Relaxed surfaces of Co2P (Fm-3m)

Miller indices refer to the conventional cell with roughly a = 5.1 Å. A slab's termination, or an adsorbate's site, needn't be the most stable one. Unless it was free, the lattice is the bulk crystal's, which may come from another functional.

A (111) slab (10 Co and 5 P atoms), relaxed in r2SCAN:
15
Lattice="3.6104 0 0 -1.8052 3.1267 0 0 0 27.2855" pbc="T T F"
Co 1.805 1.042 7.087
P 0 0 7.755
Co 0 2.084 8.481
Co 0 0 9.956
P 0 2.084 10.697
Co 1.805 1.042 11.425
Co 0 2.084 12.901
P 1.805 1.042 13.643
Co 0 0 14.384
Co 1.805 1.042 15.861
P 0 0 16.589
Co 0 2.084 17.329
Co 0 0 18.805
P 0 2.084 19.53
Co 1.805 1.042 20.198

A (110) slab (18 Co and 9 P atoms), relaxed in r2SCAN:
27
Lattice="3.6104 0 0 0 5.1059 0 0 0 28.4617" pbc="T T F"
P 0 0 7.015
Co 1.805 1.278 7.062
Co 1.805 3.828 7.062
Co 0 1.274 8.815
P 1.805 2.553 8.826
Co 0 3.832 8.815
P 0 0 10.623
Co 1.805 1.276 10.616
Co 1.805 3.83 10.616
Co 0 1.276 12.423
P 1.805 2.553 12.428
Co 0 3.83 12.423
P 0 0 14.231
Co 1.805 1.276 14.231
Co 1.805 3.83 14.231
Co 0 1.276 16.039
P 1.805 2.553 16.034
Co 0 3.83 16.039
P 0 0 17.839
Co 1.805 1.276 17.846
Co 1.805 3.83 17.846
Co 0 1.274 19.647
P 1.805 2.553 19.636
Co 0 3.832 19.647
P 0 0 21.447
Co 1.805 1.278 21.4
Co 1.805 3.828 21.4

A (331) slab (20 Co and 10 P atoms), relaxed in r2SCAN:
30
Lattice="3.6104 0 0 1.8052 7.8687 0 0 0 25.1481" pbc="T T F"
Co 1.805 1.191 7.1
P 1.805 7.854 7.322
Co 3.61 6.608 7.658
Co 3.61 4.168 8.224
P 1.805 2.899 8.465
Co 3.61 1.671 8.756
Co 1.805 7.042 9.363
P 3.61 5.801 9.667
Co 1.805 4.552 9.933
Co 1.805 2.081 10.516
P 3.61 0.841 10.813
Co 3.61 7.466 11.108
Co 3.61 4.969 11.695
P 1.805 3.725 11.99
Co 3.61 2.485 12.286
Co 0 0 12.862
P 3.61 6.628 13.158
Co 1.805 5.385 13.453
Co 1.805 2.888 14.04
P 3.61 1.644 14.335
Co 1.805 0.404 14.632
Co 3.61 5.801 15.215
P 1.805 4.552 15.481
Co 3.61 3.311 15.785
Co 3.61 0.814 16.392
P 3.61 7.455 16.683
Co 1.805 6.186 16.924
Co 1.805 3.745 17.49
P 3.61 2.499 17.826
Co 1.805 1.294 18.048

A (210) slab (20 Co and 10 P atoms), relaxed in r2SCAN:
30
Lattice="5.1059 0 0 -2.553 5.7086 0 0 0 25.4372" pbc="T T F"
P 0 3.46 7.637
Co -0.001 5.577 8.064
Co 1.243 1.791 8.217
Co 3.862 1.79 8.217
P 0 0.046 8.655
Co -1.303 4.029 9.325
Co 1.303 4.029 9.325
P 2.553 2.293 9.878
Co 1.283 0.555 10.405
Co 3.823 0.555 10.405
P 0 4.551 11.04
Co 1.281 2.842 11.583
Co 3.825 2.842 11.583
P 0 1.135 12.132
Co -1.281 5.138 12.719
Co 1.281 5.138 12.719
P 2.553 3.432 13.305
Co 1.272 1.725 13.854
Co 3.834 1.725 13.854
P 2.553 0.016 14.397
Co -1.27 4.012 15.032
Co 1.27 4.012 15.032
P 0 2.273 15.559
Co 1.25 0.538 16.112
Co 3.856 0.538 16.112
P 2.553 4.521 16.782
Co 1.31 2.776 17.22
Co 3.796 2.777 17.22
Co 0.001 4.699 17.373
P 2.553 1.107 17.8
